Relaxed structures: amorphous Be0.5Zr0.5O0.91N0.39 on 4H-SiC

The learned potential PET-MAD made the insulator by melting and quenching. DFT then relaxed each cell, the stacks only partly.

A periodic stack with two interfaces, and hydrogen caps where the channel is cut (Be24C120H24N22O51Si120Zr24), relaxed in r2SCAN:
385
Lattice="9.2284 5.328 0 -9.2284 5.328 0 0 0 43.2238" pbc="T T T"
Si 1.518 2.661 0.014
Si -6.183 5.293 0.021
Si -3.059 5.297 0.035
Si 3.116 5.297 0.017
Si 1.531 7.949 -0.004
Si 6.147 5.269 0.061
C -0.037 1.746 0.535
C -4.614 4.43 0.63
C -1.521 4.405 0.612
C 1.551 4.434 0.614
C 4.62 4.394 0.641
C -6.164 7.087 0.615
C -3.083 7.074 0.622
C -0.013 7.073 0.637
C 3.087 7.077 0.615
C 6.149 7.081 0.551
C -1.54 9.716 0.624
C 1.517 9.735 0.634
Si -3.075 1.777 2.487
Si -0.012 1.771 2.482
Si -4.614 4.439 2.513
Si -1.531 4.431 2.503
Si 1.54 4.444 2.507
Si 4.613 4.428 2.524
Si -6.15 7.102 2.507
Si -3.077 7.1 2.512
Si -0.004 7.096 2.511
Si 3.078 7.099 2.505
Si -1.534 9.753 2.518
Si 1.531 9.762 2.517
C -1.538 0.888 3.142
C 1.538 0.888 3.142
C -6.152 3.552 3.142
C -3.076 3.552 3.142
C 0 3.552 3.142
C 3.076 3.552 3.142
C 6.152 3.552 3.142
C -4.614 6.216 3.142
C -1.538 6.216 3.142
C 1.538 6.216 3.142
C 4.614 6.216 3.142
C 0 8.88 3.142
Si -1.538 0.888 5.036
Si 1.538 0.888 5.036
Si -6.152 3.552 5.036
Si -3.076 3.552 5.036
Si 0 3.552 5.036
Si 3.076 3.552 5.036
Si 6.152 3.552 5.036
Si -4.614 6.216 5.036
Si -1.538 6.216 5.036
Si 1.538 6.216 5.036
Si 4.614 6.216 5.036
Si 0 8.88 5.036
C -3.076 1.776 5.666
C 0 1.776 5.666
C 3.076 1.776 5.666
C -7.69 4.44 5.666
C -4.614 4.44 5.666
C -1.538 4.44 5.666
C 1.538 4.44 5.666
C 4.614 4.44 5.666
C 7.69 4.44 5.666
C -3.076 7.104 5.666
C 0 7.104 5.666
C 3.076 7.104 5.666
Si -3.076 1.776 7.554
Si 0 1.776 7.554
Si 3.076 1.776 7.554
Si -7.69 4.44 7.554
Si -4.614 4.44 7.554
Si -1.538 4.44 7.554
Si 1.538 4.44 7.554
Si 4.614 4.44 7.554
Si 7.69 4.44 7.554
Si -3.076 7.104 7.554
Si 0 7.104 7.554
Si 3.076 7.104 7.554
C 0 0 8.178
C -4.614 2.664 8.178
C -1.538 2.664 8.178
C 1.538 2.664 8.178
C 4.614 2.664 8.178
C -6.152 5.328 8.178
C -3.076 5.328 8.178
C 0 5.328 8.178
C 3.076 5.328 8.178
C 6.152 5.328 8.178
C -1.538 7.992 8.178
C 1.538 7.992 8.178
Si 0 0 10.071
Si -4.614 2.664 10.071
Si -1.538 2.664 10.071
Si 1.538 2.664 10.071
Si 4.614 2.664 10.071
Si -6.152 5.328 10.071
Si -3.076 5.328 10.071
Si 0 5.328 10.071
Si 3.076 5.328 10.071
Si 6.152 5.328 10.071
Si -1.538 7.992 10.071
Si 1.538 7.992 10.071
C -3.076 1.776 10.702
C 0 1.776 10.702
C 3.076 1.776 10.702
C -7.69 4.44 10.702
C -4.614 4.44 10.702
C -1.538 4.44 10.702
C 1.538 4.44 10.702
C 4.614 4.44 10.702
C 7.69 4.44 10.702
C -3.076 7.104 10.702
C 0 7.104 10.702
C 3.076 7.104 10.702
H -3.076 1.776 11.772
H 0 1.776 11.772
H 3.076 1.776 11.772
H -7.69 4.44 11.772
H -4.614 4.44 11.772
H -1.538 4.44 11.772
H 1.538 4.44 11.772
H 4.614 4.44 11.772
H 7.69 4.44 11.772
H -3.076 7.104 11.772
H 0 7.104 11.772
H 3.076 7.104 11.772
H -3.076 1.776 15.632
H 0 1.776 15.632
H 3.076 1.776 15.632
H -7.69 4.44 15.632
H -4.614 4.44 15.632
H -1.538 4.44 15.632
H 1.538 4.44 15.632
H 4.614 4.44 15.632
H 7.69 4.44 15.632
H -3.076 7.104 15.632
H 0 7.104 15.632
H 3.076 7.104 15.632
C -3.076 1.776 16.702
C 0 1.776 16.702
C 3.076 1.776 16.702
C -7.69 4.44 16.702
C -4.614 4.44 16.702
C -1.538 4.44 16.702
C 1.538 4.44 16.702
C 4.614 4.44 16.702
C 7.69 4.44 16.702
C -3.076 7.104 16.702
C 0 7.104 16.702
C 3.076 7.104 16.702
Si 0 0 17.333
Si -4.614 2.664 17.333
Si -1.538 2.664 17.333
Si 1.538 2.664 17.333
Si 4.614 2.664 17.333
Si -6.152 5.328 17.333
Si -3.076 5.328 17.333
Si 0 5.328 17.333
Si 3.076 5.328 17.333
Si 6.152 5.328 17.333
Si -1.538 7.992 17.333
Si 1.538 7.992 17.333
C 0 0 19.227
C -4.614 2.664 19.227
C -1.538 2.664 19.227
C 1.538 2.664 19.227
C 4.614 2.664 19.227
C -6.152 5.328 19.227
C -3.076 5.328 19.227
C 0 5.328 19.227
C 3.076 5.328 19.227
C 6.152 5.328 19.227
C -1.538 7.992 19.227
C 1.538 7.992 19.227
Si -3.076 1.776 19.85
Si 0 1.776 19.85
Si 3.076 1.776 19.85
Si -7.69 4.44 19.85
Si -4.614 4.44 19.85
Si -1.538 4.44 19.85
Si 1.538 4.44 19.85
Si 4.614 4.44 19.85
Si 7.69 4.44 19.85
Si -3.076 7.104 19.85
Si 0 7.104 19.85
Si 3.076 7.104 19.85
C -3.076 1.776 21.738
C 0 1.776 21.738
C 3.076 1.776 21.738
C -7.69 4.44 21.738
C -4.614 4.44 21.738
C -1.538 4.44 21.738
C 1.538 4.44 21.738
C 4.614 4.44 21.738
C 7.69 4.44 21.738
C -3.076 7.104 21.738
C 0 7.104 21.738
C 3.076 7.104 21.738
Si -1.538 0.888 22.369
Si 1.538 0.888 22.369
Si -6.152 3.552 22.369
Si -3.076 3.552 22.369
Si 0 3.552 22.369
Si 3.076 3.552 22.369
Si 6.152 3.552 22.369
Si -4.614 6.216 22.369
Si -1.538 6.216 22.369
Si 1.538 6.216 22.369
Si 4.614 6.216 22.369
Si 0 8.88 22.369
C -1.538 0.888 24.262
C 1.538 0.888 24.262
C -6.152 3.552 24.262
C -3.076 3.552 24.262
C 0 3.552 24.262
C 3.076 3.552 24.262
C 6.152 3.552 24.262
C -4.614 6.216 24.262
C -1.538 6.216 24.262
C 1.538 6.216 24.262
C 4.614 6.216 24.262
C 0 8.88 24.262
Si 3.081 1.779 24.85
Si -3.083 1.781 24.919
Si -0.004 1.781 24.901
Si -7.692 4.442 24.932
Si -4.617 4.442 24.901
Si -1.534 4.438 24.907
Si 1.545 4.448 24.89
Si 4.608 4.444 24.872
Si -3.07 7.11 24.885
Si 0.004 7.103 24.909
Si 3.073 7.106 24.936
Si -1.533 9.77 24.866
C 3.094 1.806 26.701
C 4.609 4.455 26.731
C 7.703 4.463 26.719
C -3.094 1.797 26.846
C 0.001 1.815 26.808
C -4.613 4.48 26.796
C -1.529 4.452 26.825
C 1.561 4.463 26.77
C -3.054 7.136 26.788
C 0 7.106 26.816
C -7.697 4.474 26.885
C 3.063 7.127 26.851
Si 1.577 2.69 27.327
Si 4.62 2.687 27.332
Si 6.15 5.309 27.329
Si -0.05 0.053 27.444
Si 0.041 5.319 27.416
Si -6.137 5.417 27.388
Si -3.064 5.369 27.384
Si -1.516 8.043 27.387
Si -4.651 2.714 27.511
Si -1.548 2.677 27.471
Si 3.1 5.339 27.492
Si 1.515 7.993 27.543
O 1.812 2.664 28.953
O 4.53 2.716 28.996
O 6.15 5.019 28.956
O -3.091 5.37 29.037
O -1.434 8.216 29.04
O -1.575 2.666 29.133
O 0.198 5.264 29.076
O 8.836 5.438 29.061
O -6.101 5.697 29.057
N -4.74 2.926 29.243
N 3.265 5.195 29.203
N 1.408 7.99 29.284
Be 4.716 4.266 29.524
Be 7.619 4.441 29.595
Be 3.195 1.996 29.663
Be -3.795 4.143 29.817
Zr -6.68 4.019 30.228
Zr -0.279 6.919 30.401
Zr 1.555 4.058 30.479
Be -3.232 6.104 30.49
Zr 4.08 6.631 30.67
Zr -1.163 1.581 30.755
O 4.966 4.624 31.036
O 7.655 4.866 31.157
O 0.577 2.322 31.297
N 3.094 2.563 31.287
N -3.867 4.825 31.291
N -2.148 6.9 31.412
O -0.038 5.057 31.613
O -7.652 5.068 31.712
Be 6.249 5.12 31.847
O 2.594 5.419 31.823
O 5.955 6.752 31.789
N 3.302 8.218 31.832
Be -4.662 3.844 32.275
N 0.353 7.537 32.253
O -1.552 2.968 32.432
Zr -2.199 5.1 32.637
Zr 2.094 1.449 32.729
Zr 3.996 3.918 32.702
Be -2.831 2.311 33.163
Zr -1.651 8.246 33.156
Zr 1.599 8.775 33.248
N 6.069 4.299 33.311
Zr 1.103 5.675 33.338
Be -0.392 2.976 33.474
O -3.765 3.628 33.565
O 1.936 3.755 33.623
O 0.363 1.687 33.904
O -6.219 4.986 33.908
O 3.849 2.301 34.1
O -0.551 4.431 34.185
N -2.537 6.609 34.177
N -0.071 9.551 34.347
O 3.863 5.215 34.419
O -2.442 1.623 34.563
Be -4.176 6.821 34.613
Be 0.057 0.469 34.778
N 1.473 7.196 34.827
Zr 5.77 5.264 35.15
Zr -4.912 4.182 35.267
Zr 2.785 3.857 35.638
Be -0.487 4.205 35.766
Be -2.536 2.327 36.079
N -4.391 5.996 36.111
Be 0.897 6.262 36.09
N -2.684 8.826 36.104
Zr 0.726 8.976 36.238
O 0.607 0.471 36.282
O -4.154 2.495 36.272
N 1.005 4.659 36.367
O -1.772 3.742 36.536
Zr -2.399 6.924 36.473
N -6.405 4.011 36.777
O -0.22 7.127 36.842
O 4.271 4.669 36.924
O 7.066 6.151 36.949
O 2.317 2.427 37.013
Zr -6.111 6.002 37.498
Be 1.172 3.663 37.841
Zr -0.3 1 38.023
Zr 6.519 4.32 38.069
Zr 4.255 7.955 38.158
Be -1.702 3.803 38.26
N -0.259 9.469 38.301
O -0.208 3.003 38.391
Be 3.691 4.834 38.434
Be -0.579 7.766 38.372
N -2.271 7.659 38.499
O 3.265 6.396 38.773
O -3.101 2.841 38.907
O 2.21 4.155 38.992
O -7.645 6.059 39.106
O -4.895 6.444 39.088
O 4.944 4.421 39.369
O -1.882 5.014 39.35
O -6.065 3.769 39.455
O 0.394 7.224 39.475
O 7.455 6.074 39.638
Zr 1.166 9.323 40.041
Be -2.351 2.171 40.1
Zr -3.09 6.71 40.097
Zr 1.769 5.713 40.244
Zr 2.871 1.702 40.565
Be -5.496 3.905 40.913
Be 4.828 4.301 40.924
Be -1.482 4.581 40.858
Be 7.591 5.308 40.944
Be -0.121 7.098 41.074
O -1.688 2.877 41.408
N -0.014 5.383 41.427
N -4.57 7.965 41.421
N -6.269 5.228 41.521
O -1.526 7.764 41.514
N 1.394 7.846 41.524
O -0.186 10.419 41.523
O 1.528 2.694 41.606
O -4.682 2.812 41.565
O 6.184 5.087 41.626
O 3.292 5.208 41.568
O -2.879 5.276 41.616
Si -1.571 2.675 43.099
Si 0.015 5.308 43.169
Si -4.607 7.945 43.169
Si -1.551 7.926 43.202
Si 4.599 7.991 43.181
Si -0.013 10.589 43.209

A periodic stack with two interfaces, and hydrogen caps where the channel is cut (Be24C120H24N22O51Si120Zr24), relaxed in r2SCAN:
385
Lattice="9.2284 5.328 0 -9.2284 5.328 0 0 0 43.0232" pbc="T T T"
Si -0.025 0.019 0.034
Si -1.496 2.663 0.027
Si -0.066 5.291 0.009
Si 3.077 5.339 -0.004
Si 6.189 5.361 0.039
Si -3.083 5.31 0.073
Si 4.628 7.979 0.095
C 1.527 4.427 0.6
C 4.632 4.44 0.573
C -6.133 7.093 0.564
C -3.102 7.1 0.589
C -0.017 7.09 0.58
C 3.062 7.114 0.643
C -1.54 9.734 0.601
C 1.526 9.76 0.576
C -3.053 1.785 0.679
C 0.024 1.767 0.674
C -4.613 4.429 0.656
C -1.561 4.428 0.693
Si -3.069 1.779 2.538
Si 0.006 1.775 2.53
Si -4.614 4.44 2.53
Si -1.541 4.435 2.544
Si 1.535 4.436 2.499
Si 4.618 4.436 2.488
Si -6.147 7.102 2.479
Si -3.084 7.107 2.494
Si -0.004 7.101 2.495
Si 3.07 7.106 2.521
Si -1.539 9.756 2.506
Si 1.536 9.767 2.495
C -1.538 0.888 3.142
C 1.538 0.888 3.142
C -6.152 3.552 3.142
C -3.076 3.552 3.142
C 0 3.552 3.142
C 3.076 3.552 3.142
C 6.152 3.552 3.142
C -4.614 6.216 3.142
C -1.538 6.216 3.142
C 1.538 6.216 3.142
C 4.614 6.216 3.142
C 0 8.88 3.142
Si -1.538 0.888 5.036
Si 1.538 0.888 5.036
Si -6.152 3.552 5.036
Si -3.076 3.552 5.036
Si 0 3.552 5.036
Si 3.076 3.552 5.036
Si 6.152 3.552 5.036
Si -4.614 6.216 5.036
Si -1.538 6.216 5.036
Si 1.538 6.216 5.036
Si 4.614 6.216 5.036
Si 0 8.88 5.036
C -3.076 1.776 5.666
C 0 1.776 5.666
C 3.076 1.776 5.666
C -7.69 4.44 5.666
C -4.614 4.44 5.666
C -1.538 4.44 5.666
C 1.538 4.44 5.666
C 4.614 4.44 5.666
C 7.69 4.44 5.666
C -3.076 7.104 5.666
C 0 7.104 5.666
C 3.076 7.104 5.666
Si -3.076 1.776 7.554
Si 0 1.776 7.554
Si 3.076 1.776 7.554
Si -7.69 4.44 7.554
Si -4.614 4.44 7.554
Si -1.538 4.44 7.554
Si 1.538 4.44 7.554
Si 4.614 4.44 7.554
Si 7.69 4.44 7.554
Si -3.076 7.104 7.554
Si 0 7.104 7.554
Si 3.076 7.104 7.554
C 0 0 8.178
C -4.614 2.664 8.178
C -1.538 2.664 8.178
C 1.538 2.664 8.178
C 4.614 2.664 8.178
C -6.152 5.328 8.178
C -3.076 5.328 8.178
C 0 5.328 8.178
C 3.076 5.328 8.178
C 6.152 5.328 8.178
C -1.538 7.992 8.178
C 1.538 7.992 8.178
Si 0 0 10.071
Si -4.614 2.664 10.071
Si -1.538 2.664 10.071
Si 1.538 2.664 10.071
Si 4.614 2.664 10.071
Si -6.152 5.328 10.071
Si -3.076 5.328 10.071
Si 0 5.328 10.071
Si 3.076 5.328 10.071
Si 6.152 5.328 10.071
Si -1.538 7.992 10.071
Si 1.538 7.992 10.071
C -3.076 1.776 10.702
C 0 1.776 10.702
C 3.076 1.776 10.702
C -7.69 4.44 10.702
C -4.614 4.44 10.702
C -1.538 4.44 10.702
C 1.538 4.44 10.702
C 4.614 4.44 10.702
C 7.69 4.44 10.702
C -3.076 7.104 10.702
C 0 7.104 10.702
C 3.076 7.104 10.702
H -3.076 1.776 11.772
H 0 1.776 11.772
H 3.076 1.776 11.772
H -7.69 4.44 11.772
H -4.614 4.44 11.772
H -1.538 4.44 11.772
H 1.538 4.44 11.772
H 4.614 4.44 11.772
H 7.69 4.44 11.772
H -3.076 7.104 11.772
H 0 7.104 11.772
H 3.076 7.104 11.772
H -3.076 1.776 15.632
H 0 1.776 15.632
H 3.076 1.776 15.632
H -7.69 4.44 15.632
H -4.614 4.44 15.632
H -1.538 4.44 15.632
H 1.538 4.44 15.632
H 4.614 4.44 15.632
H 7.69 4.44 15.632
H -3.076 7.104 15.632
H 0 7.104 15.632
H 3.076 7.104 15.632
C -3.076 1.776 16.702
C 0 1.776 16.702
C 3.076 1.776 16.702
C -7.69 4.44 16.702
C -4.614 4.44 16.702
C -1.538 4.44 16.702
C 1.538 4.44 16.702
C 4.614 4.44 16.702
C 7.69 4.44 16.702
C -3.076 7.104 16.702
C 0 7.104 16.702
C 3.076 7.104 16.702
Si 0 0 17.333
Si -4.614 2.664 17.333
Si -1.538 2.664 17.333
Si 1.538 2.664 17.333
Si 4.614 2.664 17.333
Si -6.152 5.328 17.333
Si -3.076 5.328 17.333
Si 0 5.328 17.333
Si 3.076 5.328 17.333
Si 6.152 5.328 17.333
Si -1.538 7.992 17.333
Si 1.538 7.992 17.333
C 0 0 19.227
C -4.614 2.664 19.227
C -1.538 2.664 19.227
C 1.538 2.664 19.227
C 4.614 2.664 19.227
C -6.152 5.328 19.227
C -3.076 5.328 19.227
C 0 5.328 19.227
C 3.076 5.328 19.227
C 6.152 5.328 19.227
C -1.538 7.992 19.227
C 1.538 7.992 19.227
Si -3.076 1.776 19.85
Si 0 1.776 19.85
Si 3.076 1.776 19.85
Si -7.69 4.44 19.85
Si -4.614 4.44 19.85
Si -1.538 4.44 19.85
Si 1.538 4.44 19.85
Si 4.614 4.44 19.85
Si 7.69 4.44 19.85
Si -3.076 7.104 19.85
Si 0 7.104 19.85
Si 3.076 7.104 19.85
C -3.076 1.776 21.738
C 0 1.776 21.738
C 3.076 1.776 21.738
C -7.69 4.44 21.738
C -4.614 4.44 21.738
C -1.538 4.44 21.738
C 1.538 4.44 21.738
C 4.614 4.44 21.738
C 7.69 4.44 21.738
C -3.076 7.104 21.738
C 0 7.104 21.738
C 3.076 7.104 21.738
Si -1.538 0.888 22.369
Si 1.538 0.888 22.369
Si -6.152 3.552 22.369
Si -3.076 3.552 22.369
Si 0 3.552 22.369
Si 3.076 3.552 22.369
Si 6.152 3.552 22.369
Si -4.614 6.216 22.369
Si -1.538 6.216 22.369
Si 1.538 6.216 22.369
Si 4.614 6.216 22.369
Si 0 8.88 22.369
C -1.538 0.888 24.262
C 1.538 0.888 24.262
C -6.152 3.552 24.262
C -3.076 3.552 24.262
C 0 3.552 24.262
C 3.076 3.552 24.262
C 6.152 3.552 24.262
C -4.614 6.216 24.262
C -1.538 6.216 24.262
C 1.538 6.216 24.262
C 4.614 6.216 24.262
C 0 8.88 24.262
Si 3.076 1.778 24.847
Si -3.074 1.775 24.884
Si -0.007 1.773 24.883
Si -4.619 4.439 24.888
Si -1.53 4.437 24.884
Si 1.538 4.449 24.89
Si 4.614 4.445 24.883
Si -3.076 7.102 24.872
Si 0.006 7.111 24.945
Si 3.08 7.108 24.923
Si -1.539 9.758 24.878
Si 1.537 9.759 24.921
C 3.066 1.8 26.691
C -1.54 9.743 26.741
C -3.064 1.778 26.759
C -0.012 1.769 26.787
C -1.519 4.437 26.759
C -4.627 4.454 26.78
C 1.539 4.462 26.784
C 4.619 4.453 26.767
C -3.089 7.095 26.751
C 1.541 9.763 26.849
C 0.013 7.121 26.909
C 3.102 7.117 26.863
Si 1.536 2.671 27.294
Si 4.593 2.671 27.306
Si -3.069 5.318 27.32
Si -4.556 2.697 27.42
Si -1.544 2.669 27.394
Si 3.086 5.32 27.427
Si 6.183 5.32 27.395
Si 9.194 5.309 27.391
Si -6.155 5.396 27.416
Si 0.002 5.315 27.494
Si -1.592 7.991 27.453
Si 1.585 8.003 27.566
O 1.622 2.666 28.941
O 4.47 2.624 28.957
O -2.961 5.185 28.961
O 8.958 5.263 29.024
O -1.636 2.709 29.068
O -4.3 2.756 29.087
O 3.125 5.327 29.1
N 6.277 5.276 29.11
N -6.192 5.676 29.093
N -0.004 5.254 29.227
N -1.889 8.012 29.191
O 1.795 8.075 29.262
Be 3.049 1.99 29.57
Be -2.919 3.679 29.655
Be -1.689 9.632 29.716
Be -3.49 7.877 29.836
Zr 4.785 6.106 30.137
Zr -1.54 6.226 30.277
Zr 1.294 4.101 30.436
Zr -6.799 4.479 30.487
Zr -0.856 1.308 30.564
Be 1.909 7.289 30.823
O 2.848 2.682 31.021
N -2.768 4.327 31.286
Be -3.933 5.519 31.288
O -8.244 5.557 31.338
N -3.535 7.08 31.267
N 7.829 4.718 31.379
O 3.487 7.48 31.408
O 1.552 5.864 31.53
O 6.336 6.958 31.46
N -0.109 3.072 31.613
O -5.245 4.848 31.732
O 4.632 4.786 31.693
Be 0.122 9.62 31.747
O 0.973 8.295 31.755
Be -1.407 4.013 32.051
O -1.069 6.738 32.187
Zr 4.141 2.743 32.513
Zr -4.188 3.17 32.536
Be 0.448 6.9 32.537
Be -2.553 7.159 32.73
Zr 6.5 5.174 32.848
Zr 3.045 5.92 33.185
Be 0.008 3.217 33.268
O -3.067 8.595 33.443
O -1.052 4.381 33.535
O 4.961 6.569 33.623
N 3.152 4.088 33.804
Be -6.53 5.202 33.8
O -5.784 6.581 33.905
O -5.934 3.747 33.952
O -3.124 6.219 34.019
N 1.189 6.499 34.078
O -8.022 4.997 34.217
O 7.536 6.272 34.256
O -3.378 3.581 34.416
Be -2.327 4.881 34.407
N 0.704 2.931 34.666
O -0.677 8.542 34.944
Be -4.556 6.27 35.005
Zr 1.321 8.349 35.038
Be -4.93 3.73 35.245
Zr 0.156 1.02 35.289
Zr 0.324 4.951 35.303
Zr 2.794 2.981 35.513
Zr 5.841 6.855 35.614
Zr -2.321 7.678 35.629
N -1.554 5.532 35.911
N 3.894 7.529 35.921
O -4.488 7.676 35.855
N -4.753 5.07 36.236
O 6.02 4.998 36.343
O 2.008 1.307 36.383
O 1.838 4.388 36.676
O -0.629 0.493 36.979
O -2.429 2.721 36.965
O 1.128 7.969 36.981
Zr -2.899 4.691 37.24
N -1.934 7.889 37.686
Zr 3.181 7.627 37.774
Zr -5.903 6.041 37.858
Zr 6.975 4.564 38.062
Be -0.16 8.103 38.062
Be 2.192 4.259 38.278
Be -0.123 0.606 38.482
Be -2.452 2.493 38.653
O 2.767 5.805 38.685
O 3.174 2.837 38.839
N -6.276 4.193 38.75
O -4.036 6.042 38.805
O -0.196 9.568 38.838
N 5.002 7.645 38.876
O 1.286 1.084 39.099
O -0.052 6.874 39.085
O -1.616 1.132 39.184
N -2.237 4.267 39.198
O 5.328 4.335 39.248
O 1.007 3.919 39.343
Be 1.802 2.501 39.709
Be 4.382 3.19 39.831
Zr -1.955 6.554 39.766
Zr -4.498 4.171 40.063
Zr 4.715 6.078 40.241
Zr -7.769 4.574 40.269
Zr 1.319 5.913 40.275
Be -1.442 1.105 40.802
Be 0.176 3.47 40.822
Be -1.802 4.138 40.802
N -1.31 2.684 41.343
O 4.611 2.692 41.257
N -6.066 5.106 41.268
N -0.28 5.11 41.293
N 3.084 5.496 41.32
O -1.682 7.792 41.301
O 1.435 7.942 41.304
O -0.142 0.127 41.4
O 1.472 2.664 41.353
O -3.005 5.17 41.421
O 6.37 5.626 41.426
O 4.691 7.928 41.47
Si 4.609 2.668 42.883
Si -1.572 7.952 42.95
Si 1.554 2.633 43.005
Si -6.125 5.302 42.963
Si 1.525 7.975 42.995
